Relaxed point defects in AsS (P21/c)

Each is one defect in a periodic cell, named by the atoms that it adds and removes. Nearby atoms may have rearranged, and its site needn't be the most stable one. Unless it was free, the lattice is the bulk crystal's, which may come from another functional.

Cr in place of one As atom (As31CrS32, charge -1, atomic moments summing to 2.1 μB), relaxed in r2SCAN+rVV10:
64
Lattice="-3.9226 0 8.9225 -9.2777 0 -8.9596 0 -13.5751 0" pbc="T T T"
S -7.747 -7.219 -6.479
As -6.479 -11.948 -6.056
S -9.7 -10.609 -6.131
S -9.793 -0.234 -5.661
As -9.823 -7.176 -5.623
S -7.82 -4.037 -5.526
As -9.878 -4.65 -4.899
Cr -10.944 -11.989 -4.635
As -5.881 -8.972 -4.068
As -5.357 -1.793 -3.729
S -7.946 -9.608 -3.515
As -6.025 -6.479 -3.334
S -11.253 -10.15 -3.152
S -6.136 -13.395 -2.986
As -9.449 -1.694 -3.038
S -8.117 -6.462 -2.543
S -9.675 -13.077 -2.334
S -4.905 -9.854 -2.253
S -6.246 -3.006 -2.068
S -3.032 -13.165 -1.867
As -8.249 -8.51 -1.589
S -11.598 -7.083 -1.48
As -11.761 -13.083 -1.437
S -5.046 -6.689 -1.322
As -5.095 -13.206 -0.977
S -9.785 -2.569 -0.996
S -3.163 -2.78 -0.936
As -12.633 -8.928 -0.677
As -5.855 -8.669 -0.61
As -11.9 -1.958 -0.534
As -5.202 -2.122 -0.278
As -8.101 -11.36 0.323
As -0.701 -4.989 0.605
As -7.377 -4.826 0.686
As -1.092 -11.292 0.831
S -10.187 -10.816 0.934
S -3.25 -10.664 0.959
As -8.07 -0.286 1.082
As -1.393 -0.276 1.251
S -1.567 -6.929 1.36
S -8.139 -6.813 1.408
As -11.498 -5.197 1.48
As -4.954 -4.952 1.585
S -10.16 -0.394 1.898
S -3.572 -0.272 1.857
S -7.117 -10.428 2.099
S -1.585 -3.752 2.253
S -8.298 -3.652 2.362
S -5.048 -6.991 2.539
As -3.782 -11.786 2.836
S -7.081 -0.017 3.069
As -7.109 -7.002 3.408
S -5.215 -3.832 3.513
As -7.983 -11.645 3.773
As -7.247 -4.516 4.15
As -3.365 -9.028 4.494
As -2.479 -1.962 4.928
S -5.346 -9.731 5.325
S -3.356 -13.468 5.463
As -3.318 -6.656 5.521
As -6.853 -1.614 6.084
S -5.409 -6.556 6.354
S -3.559 -2.964 6.656
As -5.599 -8.608 7.27

Cr in place of one As atom (As31CrS32, atomic moments summing to 2.7 μB), relaxed in r2SCAN+rVV10:
64
Lattice="-3.9226 0 8.9225 -9.2777 0 -8.9596 0 -13.5751 0" pbc="T T T"
S -7.708 -7.237 -6.486
As -6.416 -11.911 -6.046
S -9.774 -10.629 -5.982
As -9.786 -7.22 -5.646
S -9.874 -0.221 -5.574
S -7.842 -4.049 -5.531
As -9.891 -4.697 -4.919
Cr -11.012 -12.033 -4.519
As -5.829 -8.972 -4.061
As -5.361 -1.794 -3.741
S -7.87 -9.655 -3.467
As -6.008 -6.476 -3.335
S -11.383 -9.899 -3.11
S -6.131 -13.388 -3.003
As -9.475 -1.663 -3.019
As -2.947 -1.65 -2.81
S -8.096 -6.496 -2.54
S -9.735 -13.037 -2.326
S -4.819 -9.822 -2.243
S -6.296 -2.998 -2.096
S -3.031 -13.2 -1.834
As -8.181 -8.533 -1.557
S -11.531 -6.986 -1.633
As -11.787 -13.094 -1.367
S -5.015 -6.659 -1.323
As -12.267 -9.036 -1.125
As -5.112 -13.21 -0.985
S -9.751 -2.525 -0.961
S -3.226 -2.811 -0.912
As -5.782 -8.648 -0.597
As -11.857 -1.953 -0.442
As -5.268 -2.128 -0.292
As -8.021 -11.405 0.328
As -0.725 -5.039 0.592
As -7.428 -4.816 0.663
As -1.134 -11.261 0.947
S -10.098 -10.81 0.932
S -3.3 -10.691 1.044
As -8.046 -0.319 1.128
S -1.513 -7.023 1.312
As -1.42 -0.243 1.308
S -8.185 -6.812 1.373
As -11.511 -5.202 1.482
As -5.007 -4.922 1.563
S -10.142 -0.373 1.943
S -3.606 -0.309 1.873
S -7.039 -10.46 2.095
S -1.638 -3.834 2.241
S -8.356 -3.651 2.342
S -5.107 -6.976 2.498
As -3.844 -11.869 2.886
S -7.059 -0.035 3.113
As -7.171 -7.002 3.371
S -5.275 -3.823 3.506
As -7.925 -11.64 3.786
As -7.309 -4.519 4.127
As -3.367 -8.804 4.309
As -2.527 -1.992 5.007
S -5.301 -9.644 5.098
As -3.401 -6.488 5.445
S -3.433 -13.497 5.556
S -5.423 -6.596 6.401
S -3.547 -2.98 6.773
As -5.454 -8.727 7.139

Cr in place of one As atom (As31CrS32, charge -3, atomic moments summing to 2 μB), relaxed in r2SCAN+rVV10:
64
Lattice="-3.9226 0 8.9225 -9.2777 0 -8.9596 0 -13.5751 0" pbc="T T T"
As -7.761 -5.113 -7.178
S -9.54 -10.782 -6.8
S -7.711 -7.293 -6.495
S -9.752 -0.374 -5.843
As -9.762 -7.495 -5.559
S -7.972 -4.138 -5.207
As -10.489 -11.948 -5.125
As -5.853 -8.907 -4.268
Cr -9.864 -5.192 -4.289
As -5.434 -1.717 -3.995
As -5.954 -6.432 -3.887
S -7.921 -9.57 -3.606
S -6.191 -13.299 -3.254
As -9.981 -2.818 -3.172
S -8.401 -6.199 -2.665
S -4.886 -9.665 -2.379
S -6.473 -2.88 -2.385
S -11.599 -10 -2.283
S -3.136 -13.202 -1.981
As -8.325 -8.299 -1.81
S -5.103 -6.405 -1.771
S -9.444 -13.295 -1.518
As -5.249 -13.156 -1.227
S -11.471 -6.911 -1.089
S -3.445 -2.78 -1.059
As -11.57 -13.361 -0.933
As -5.882 -8.308 -0.873
S -10.008 -3.208 -0.904
As -12.629 -8.783 -0.65
As -5.5 -2.079 -0.537
As -11.831 -2.237 -0.128
As -7.89 -11.157 0.224
As -1.28 -11.626 0.366
As -7.343 -4.836 0.557
As -8.203 -0.064 0.661
S -9.891 -10.435 0.943
S -3.318 -10.903 0.984
As -0.976 -4.98 1.08
As -1.471 -0.545 1.124
S -8.094 -6.819 1.32
S -1.532 -7.15 1.424
As -4.925 -4.924 1.499
S -3.559 -0.481 1.943
S -10.12 -0.065 1.862
S -6.749 -10.388 2.022
S -8.34 -3.653 2.187
S -4.961 -6.94 2.456
As -10.092 -11.605 2.84
As -3.626 -12.024 2.91
S -1.821 -4.154 2.959
S -7.035 -0.045 2.989
As -7.078 -6.964 3.328
S -5.273 -3.752 3.382
As -7.639 -11.638 3.686
As -7.302 -4.492 3.992
As -3.018 -8.988 4.813
S -5.213 -9.34 5.221
As -3.052 -2.227 5.386
As -2.753 -6.515 5.751
As -6.986 -1.647 5.943
S -3.202 -0.029 5.945
S -4.94 -6.163 6.244
As -5.538 -8.151 7.096
S -3.991 -2.973 7.278

Cr in place of one As atom (As31CrS32, charge -2, atomic moments summing to 2.7 μB), relaxed in r2SCAN+rVV10:
64
Lattice="-3.9226 0 8.9225 -9.2777 0 -8.9596 0 -13.5751 0" pbc="T T T"
S -7.772 -7.202 -6.459
S -9.621 -10.582 -6.2
As -6.492 -12.041 -6.039
S -9.738 -0.265 -5.83
As -9.861 -7.175 -5.626
S -7.857 -4.014 -5.47
As -9.927 -4.613 -4.878
Cr -10.88 -11.992 -4.757
As -5.909 -8.949 -4.056
As -5.401 -1.822 -3.688
S -7.976 -9.596 -3.523
As -6.072 -6.466 -3.288
S -11.228 -10.238 -3.212
As -9.456 -1.629 -3.165
S -6.139 -13.413 -2.954
As -2.956 -1.659 -2.837
S -9.679 -12.973 -2.529
S -8.166 -6.472 -2.501
S -4.934 -9.849 -2.251
S -6.28 -3.013 -2.004
S -3.025 -13.196 -1.893
As -11.752 -12.916 -1.605
As -8.302 -8.533 -1.58
S -11.65 -7.059 -1.301
S -5.097 -6.706 -1.275
S -9.733 -2.425 -1.072
As -5.061 -13.218 -0.937
S -3.175 -2.804 -0.92
As -12.677 -9.042 -0.627
As -5.903 -8.697 -0.597
As -11.837 -1.78 -0.586
As -5.197 -2.123 -0.236
As -8.125 -11.453 0.324
As -0.684 -4.986 0.617
As -1.018 -11.151 0.748
As -7.412 -4.857 0.773
S -10.232 -10.967 0.909
S -3.202 -10.562 0.892
As -1.357 -0.184 1.109
As -8.013 -0.356 1.169
S -1.57 -6.923 1.358
S -8.145 -6.853 1.484
As -11.513 -5.179 1.508
As -4.971 -4.984 1.631
S -3.546 -0.19 1.735
S -10.097 -0.502 1.983
S -7.179 -10.449 2.084
S -1.617 -3.739 2.254
S -8.306 -3.703 2.477
S -5.035 -7.027 2.57
As -3.734 -11.707 2.74
S -7.031 -13.566 3.144
As -7.081 -7.063 3.477
S -5.203 -3.881 3.574
As -8.007 -11.636 3.792
As -7.22 -4.586 4.239
As -3.327 -9.003 4.52
As -2.5 -1.937 4.868
S -5.326 -9.742 5.245
S -3.363 -13.41 5.325
As -3.286 -6.672 5.674
S -5.432 -6.642 6.418
S -3.517 -2.877 6.658
As -5.574 -8.72 7.3

Cr in place of one As atom (As31CrS32, charge +2, atomic moments summing to 2.6 μB), loosely relaxed in r2SCAN+rVV10:
64
Lattice="-3.9226 0 8.9225 -9.2777 0 -8.9596 0 -13.5751 0" pbc="T T T"
S -7.758 -7.153 -6.484
S -9.946 -10.659 -5.897
As -9.804 -7.112 -5.569
S -7.839 -3.957 -5.555
S -10.219 -0.258 -5.525
As -9.862 -4.588 -4.852
Cr -11.081 -12.021 -4.339
As -5.835 -8.981 -4.132
As -5.204 -1.972 -3.983
S -7.865 -9.712 -3.561
S -5.799 -13.403 -3.354
As -6.038 -6.492 -3.392
S -11.4 -9.852 -3.061
As -9.645 -1.677 -3.069
S -8.132 -6.541 -2.615
S -9.802 -12.953 -2.444
S -6.454 -2.897 -2.37
S -4.824 -9.829 -2.313
S -2.849 -13.515 -1.868
As -8.225 -8.58 -1.671
S -11.5 -6.955 -1.58
S -5.051 -6.689 -1.379
As -11.789 -12.955 -1.298
As -4.944 -13.303 -1.16
As -12.223 -8.99 -1.048
S -3.436 -3.079 -0.948
S -9.78 -2.369 -0.949
As -5.858 -8.674 -0.674
As -5.439 -2.189 -0.498
As -11.86 -1.784 -0.324
As -7.293 -11.501 0.543
As -7.344 -4.874 0.51
As -0.832 -4.963 0.67
S -3.337 -10.544 0.806
As -1.227 -11.323 1.018
S -9.154 -10.437 1.138
S -8.201 -6.852 1.175
As -7.92 -0.364 1.228
S -1.606 -6.936 1.426
As -1.787 -0.269 1.382
As -11.579 -5.128 1.459
As -4.974 -5.037 1.527
S -10.069 -0.04 1.744
S -4.02 -0.183 1.798
S -8.334 -3.72 2.161
S -1.688 -3.747 2.349
S -5.149 -7.094 2.418
S -6.256 -10.84 2.489
As -4.074 -11.62 2.599
As -10.032 -11.639 2.832
As -7.248 -7.106 3.188
S -7.109 -0.328 3.327
S -5.301 -3.948 3.464
As -7.371 -4.624 3.976
As -8.005 -12.085 4.314
As -3.443 -8.751 4.396
As -2.764 -1.928 5.123
S -5.341 -9.561 5.271
As -3.417 -6.433 5.533
S -3.551 -13.366 5.678
As -6.821 -2.017 6.09
S -5.413 -6.527 6.525
S -3.66 -2.838 6.99
As -5.441 -8.634 7.31

Mo in place of one As atom (As31MoS32, charge -1), loosely relaxed in r2SCAN+rVV10:
64
Lattice="-3.9226 0 8.9225 -9.2777 0 -8.9596 0 -13.5751 0" pbc="T T T"
S -7.705 -7.179 -6.402
As -6.421 -11.851 -6.112
S -10.007 -10.503 -5.964
As -9.799 -7.188 -5.593
S -7.906 -3.986 -5.473
S -9.777 -0.096 -5.528
As -9.96 -4.661 -4.868
Mo -10.886 -11.932 -4.364
As -5.803 -8.958 -4.047
As -5.465 -1.761 -3.736
S -7.854 -9.631 -3.49
As -6.002 -6.459 -3.334
S -11.207 -9.864 -3.066
As -9.568 -1.738 -3.097
S -6.169 -13.356 -2.952
As -3.01 -1.644 -2.905
S -8.094 -6.479 -2.544
S -9.847 -13.083 -2.36
S -4.811 -9.813 -2.225
S -6.327 -2.974 -2.06
S -3.03 -13.203 -1.91
As -8.184 -8.517 -1.573
S -11.587 -6.926 -1.575
As -11.88 -13.153 -1.35
S -5.022 -6.642 -1.316
As -5.065 -13.207 -0.962
As -12.328 -8.956 -1.008
S -3.203 -2.83 -1.012
S -9.858 -2.613 -1.028
As -5.786 -8.634 -0.592
As -11.969 -2.023 -0.526
As -5.204 -2.128 -0.292
As -7.99 -11.382 0.293
As -0.707 -5.022 0.629
As -7.466 -4.826 0.671
As -1.149 -11.324 0.873
S -10.047 -10.721 0.898
As -8.111 -0.304 1.045
S -3.292 -10.799 1.086
S -1.481 -7.018 1.343
As -1.331 -0.293 1.303
S -8.186 -6.825 1.404
As -11.519 -5.148 1.549
As -5.031 -4.913 1.538
S -3.476 -0.397 1.816
S -10.213 -0.305 1.848
S -6.98 -10.5 2.08
S -1.679 -3.822 2.262
S -8.377 -3.662 2.359
S -5.085 -6.958 2.5
S -7.118 -0.075 3.034
As -3.708 -11.95 3.054
As -7.134 -7.002 3.392
S -5.281 -3.803 3.476
As -7.915 -11.67 3.749
As -7.294 -4.513 4.135
As -3.334 -8.861 4.437
As -2.586 -1.963 4.913
S -5.266 -9.681 5.243
S -3.437 -13.369 5.485
As -3.425 -6.484 5.467
S -5.459 -6.575 6.411
S -3.653 -2.959 6.629
As -5.47 -8.679 7.251

Mo in place of one As atom (As31MoS32, charge -3), loosely relaxed in r2SCAN+rVV10:
64
Lattice="-3.9226 0 8.9225 -9.2777 0 -8.9596 0 -13.5751 0" pbc="T T T"
As -7.635 -5.133 -7.001
S -9.639 -10.485 -6.796
S -7.701 -7.277 -6.325
As -6.301 -11.825 -6.072
S -9.743 -0.105 -6.032
As -9.816 -7.255 -5.358
As -10.544 -11.755 -5.178
S -7.889 -4.183 -4.998
As -6.001 -8.975 -4.182
Mo -10.003 -5.091 -3.977
As -5.325 -1.827 -3.934
As -10.01 -2.532 -3.815
As -6.208 -6.462 -3.648
S -8.02 -9.708 -3.534
S -6.2 -13.439 -3.241
S -8.345 -6.336 -2.652
S -11.579 -9.915 -2.26
S -4.961 -9.763 -2.332
S -6.302 -3.006 -2.297
S -3.159 -13.131 -1.989
S -9.827 -3.537 -1.782
As -8.387 -8.488 -1.697
S -5.233 -6.559 -1.584
S -9.328 -13.487 -1.506
As -5.268 -13.193 -1.219
S -3.266 -2.715 -0.999
S -11.537 -6.839 -0.944
As -11.425 -0.115 -0.911
As -5.987 -8.524 -0.761
As -12.624 -8.732 -0.606
As -11.634 -2.697 -0.6
As -5.353 -2.11 -0.479
As -8.018 -11.356 0.231
As -1.359 -11.272 0.329
As -7.247 -4.842 0.515
S -10.06 -10.716 0.917
As -8.096 -0.228 0.883
As -1.454 -0.216 0.927
S -3.418 -10.669 0.985
As -0.801 -4.941 1.097
S -8.079 -6.802 1.253
S -1.487 -7.033 1.533
As -4.848 -5.009 1.515
S -3.533 -0.287 1.791
S -6.952 -10.399 2.026
S -10.079 -0.319 1.956
S -8.248 -3.641 2.133
S -4.994 -7.02 2.5
As -3.681 -11.883 2.859
S -1.678 -3.992 2.915
S -7.004 -0.014 3.082
As -7.103 -7.005 3.27
S -5.216 -3.853 3.398
As -7.787 -11.617 3.718
As -7.272 -4.508 3.964
As -3.039 -8.82 4.889
As -3.165 -1.916 5.072
S -5.217 -9.293 5.28
As -2.681 -6.348 5.832
S -3.211 -13.452 6.034
As -6.889 -1.59 5.985
S -5.058 -6.119 6.411
S -3.928 -3.059 6.854
As -5.574 -8.101 7.174

Mo in place of one As atom (As31MoS32, charge -2, atomic moments summing to 1 μB), loosely relaxed in r2SCAN+rVV10:
64
Lattice="-3.9226 0 8.9225 -9.2777 0 -8.9596 0 -13.5751 0" pbc="T T T"
S -7.718 -7.224 -6.438
S -9.701 -10.567 -6.065
As -6.485 -11.959 -6.017
As -9.813 -7.267 -5.625
S -9.956 -0.136 -5.576
S -7.921 -4.034 -5.446
As -9.984 -4.719 -4.846
Mo -11.057 -11.893 -4.424
As -5.829 -8.97 -4.04
As -5.422 -1.752 -3.691
S -7.876 -9.639 -3.469
As -6.02 -6.472 -3.328
As -9.516 -1.687 -3.096
S -11.156 -9.938 -3.03
S -6.13 -13.353 -2.914
S -8.109 -6.489 -2.534
S -9.818 -13.029 -2.364
S -4.83 -9.829 -2.223
S -6.285 -2.989 -2.032
S -3 -13.197 -1.878
As -8.201 -8.525 -1.552
S -11.612 -6.902 -1.602
As -11.853 -13.164 -1.398
S -5.034 -6.657 -1.312
S -3.163 -2.833 -0.989
S -9.783 -2.561 -1.03
As -5.022 -13.216 -0.886
As -12.433 -8.877 -0.917
As -5.797 -8.65 -0.587
As -11.906 -2.028 -0.506
As -5.165 -2.129 -0.258
As -8.153 -11.366 0.317
As -0.719 -5.031 0.633
As -7.467 -4.844 0.688
As -1.081 -11.226 0.874
S -10.223 -10.814 0.979
S -3.234 -10.652 1.017
As -8.113 -0.293 1.073
As -1.399 -0.238 1.248
S -1.499 -7.031 1.324
S -8.175 -6.839 1.433
As -5.026 -4.914 1.544
As -11.54 -5.171 1.556
S -3.57 -0.27 1.696
S -10.193 -0.397 1.919
S -7.126 -10.448 2.076
S -1.681 -3.846 2.287
S -8.375 -3.67 2.371
S -5.063 -6.954 2.518
As -3.75 -11.752 2.955
S -7.085 -0.031 3.039
As -7.106 -6.997 3.425
S -5.274 -3.791 3.473
As -7.957 -11.66 3.769
As -7.28 -4.507 4.148
As -3.263 -9.034 4.437
As -2.509 -2.013 4.921
S -5.261 -9.712 5.253
As -3.4 -6.484 5.413
S -3.447 -13.444 5.476
As -6.88 -1.636 6.052
S -5.445 -6.523 6.347
S -3.573 -3.008 6.677
As -5.498 -8.624 7.217

Mo in place of one As atom (As31MoS32, atomic moments summing to 0.9 μB), loosely relaxed in r2SCAN+rVV10:
64
Lattice="-3.9226 0 8.9225 -9.2777 0 -8.9596 0 -13.5751 0" pbc="T T T"
S -7.698 -7.204 -6.42
S -10.05 -10.561 -5.905
As -9.78 -7.191 -5.583
S -7.868 -4.011 -5.507
S -9.774 -0.186 -5.48
As -9.911 -4.675 -4.88
Mo -10.827 -12.015 -4.312
As -5.806 -8.963 -4.071
As -5.397 -1.77 -3.772
S -7.859 -9.635 -3.496
As -5.995 -6.464 -3.36
S -11.404 -9.901 -3.089
S -6.151 -13.361 -3.028
As -9.54 -1.819 -3.024
S -8.087 -6.474 -2.569
S -9.767 -13.146 -2.331
S -4.815 -9.813 -2.246
S -6.299 -2.969 -2.106
S -3.032 -13.181 -1.903
As -8.183 -8.506 -1.59
S -11.56 -6.946 -1.614
As -11.777 -13.204 -1.275
S -5.017 -6.64 -1.341
As -12.289 -8.989 -1.081
As -5.097 -13.18 -1.032
S -3.208 -2.788 -0.97
S -9.819 -2.67 -0.961
As -5.787 -8.626 -0.613
As -11.921 -2.084 -0.432
As -5.237 -2.099 -0.32
As -7.894 -11.361 0.276
As -0.725 -5.044 0.629
As -7.432 -4.804 0.625
S -9.955 -10.666 0.836
As -1.153 -11.386 0.923
As -8.067 -0.278 1.015
S -3.296 -10.829 1.127
S -8.191 -6.796 1.347
S -1.491 -7.035 1.361
As -1.32 -0.316 1.352
As -11.514 -5.178 1.516
As -5.015 -4.905 1.532
S -10.185 -0.254 1.776
S -3.478 -0.415 1.942
S -6.921 -10.494 2.089
S -1.663 -3.838 2.272
S -8.364 -3.632 2.297
S -5.11 -6.954 2.476
As -10.312 -11.793 2.736
S -7.125 -0.074 3.03
As -3.731 -12.003 3.052
As -7.173 -6.981 3.344
S -5.286 -3.8 3.471
As -7.911 -11.658 3.731
As -7.32 -4.492 4.089
As -3.415 -8.786 4.36
As -2.594 -2.035 5.013
S -5.341 -9.624 5.155
As -3.432 -6.468 5.455
S -3.417 -13.493 5.619
As -6.89 -1.633 6.046
S -5.449 -6.572 6.423
S -3.626 -3.032 6.743
As -5.473 -8.695 7.197

Mo in place of one As atom (As31MoS32, charge +1, atomic moments summing to 1.7 μB), loosely relaxed in r2SCAN+rVV10:
64
Lattice="-3.9226 0 8.9225 -9.2777 0 -8.9596 0 -13.5751 0" pbc="T T T"
S -7.698 -7.198 -6.411
S -10.029 -10.589 -5.933
As -9.776 -7.158 -5.573
S -9.749 -0.231 -5.554
S -7.842 -4 -5.526
As -9.888 -4.634 -4.898
Mo -10.829 -12.056 -4.368
As -5.808 -8.962 -4.079
As -5.373 -1.773 -3.78
S -7.864 -9.632 -3.504
As -5.994 -6.462 -3.368
S -6.145 -13.363 -3.043
S -11.388 -9.864 -3.029
As -9.53 -1.806 -3.025
As -2.956 -1.638 -2.851
S -8.088 -6.467 -2.577
S -9.751 -13.156 -2.286
S -4.823 -9.816 -2.253
S -6.305 -2.98 -2.135
S -3.041 -13.184 -1.869
As -8.189 -8.497 -1.599
S -11.561 -6.934 -1.591
S -5.017 -6.64 -1.349
As -11.78 -13.216 -1.238
As -12.3 -8.967 -1.057
As -5.126 -13.193 -1.036
S -3.229 -2.796 -0.953
S -9.794 -2.67 -0.977
As -5.797 -8.623 -0.623
As -11.889 -2.096 -0.427
As -5.273 -2.119 -0.333
As -7.848 -11.351 0.282
As -0.712 -5.042 0.62
As -7.398 -4.82 0.629
S -9.914 -10.647 0.814
As -1.243 -11.353 0.899
As -8.043 -0.268 1.013
S -3.37 -10.806 1.148
S -8.185 -6.804 1.348
As -1.399 -0.315 1.327
S -1.497 -7.014 1.374
As -11.497 -5.185 1.508
As -4.989 -4.943 1.557
S -10.173 -0.237 1.742
S -3.539 -0.427 1.972
S -6.897 -10.492 2.111
S -1.643 -3.814 2.25
S -8.335 -3.634 2.288
S -5.115 -6.993 2.5
As -10.306 -11.774 2.704
As -3.796 -12.015 3.049
S -7.133 -0.072 3.044
As -7.188 -6.99 3.353
S -5.269 -3.829 3.49
As -7.919 -11.653 3.739
As -7.318 -4.498 4.092
As -3.403 -8.785 4.369
As -2.609 -2.035 5.03
S -5.323 -9.638 5.152
As -3.426 -6.46 5.47
S -3.422 -13.489 5.641
S -5.45 -6.572 6.416
S -3.622 -3.03 6.755
As -5.487 -8.689 7.181

Mo in place of one As atom (As31MoS32, charge +2, atomic moments summing to 0.9 μB), loosely relaxed in r2SCAN+rVV10:
64
Lattice="-3.9226 0 8.9225 -9.2777 0 -8.9596 0 -13.5751 0" pbc="T T T"
S -7.705 -7.209 -6.384
S -10.052 -10.582 -5.912
As -9.782 -7.155 -5.551
S -7.832 -4 -5.514
S -9.83 -0.186 -5.518
As -9.886 -4.61 -4.893
Mo -10.803 -12.037 -4.32
As -5.813 -8.962 -4.082
As -5.343 -1.778 -3.778
S -7.865 -9.647 -3.488
As -5.996 -6.464 -3.367
S -11.565 -9.995 -3.123
S -6.121 -13.367 -3.044
As -9.495 -1.806 -2.992
As -2.933 -1.638 -2.833
S -8.089 -6.473 -2.573
S -9.734 -13.137 -2.279
S -4.816 -9.814 -2.259
S -6.281 -2.983 -2.133
S -3.023 -13.177 -1.857
S -11.512 -7.001 -1.689
As -8.186 -8.502 -1.591
S -5.011 -6.638 -1.351
As -11.754 -13.245 -1.215
As -12.295 -8.982 -1.095
As -5.116 -13.191 -1.036
S -9.763 -2.68 -0.963
S -3.212 -2.792 -0.932
As -5.787 -8.62 -0.625
As -11.867 -2.129 -0.416
As -5.263 -2.12 -0.327
As -7.825 -11.346 0.283
As -0.71 -5.05 0.632
As -7.378 -4.808 0.626
S -9.891 -10.633 0.812
As -1.251 -11.297 0.895
As -8.023 -0.264 1.002
S -3.373 -10.778 1.159
S -8.213 -6.784 1.326
As -1.409 -0.266 1.298
S -1.51 -7.013 1.398
As -11.49 -5.2 1.531
As -4.976 -4.971 1.568
S -10.162 -0.236 1.715
S -3.533 -0.394 1.975
S -6.879 -10.499 2.124
S -1.632 -3.8 2.249
S -8.315 -3.617 2.281
S -5.165 -7.038 2.481
As -10.297 -11.775 2.688
S -7.131 -0.083 3.042
As -3.787 -11.998 3.061
As -7.242 -6.991 3.336
S -5.259 -3.874 3.506
As -7.914 -11.664 3.744
As -7.328 -4.502 4.091
As -3.53 -8.752 4.282
S -5.415 -9.582 5.146
As -2.571 -2.062 5.051
As -3.446 -6.463 5.427
S -3.387 -13.509 5.644
S -5.443 -6.524 6.436
S -3.589 -3.065 6.759
As -5.502 -8.636 7.193
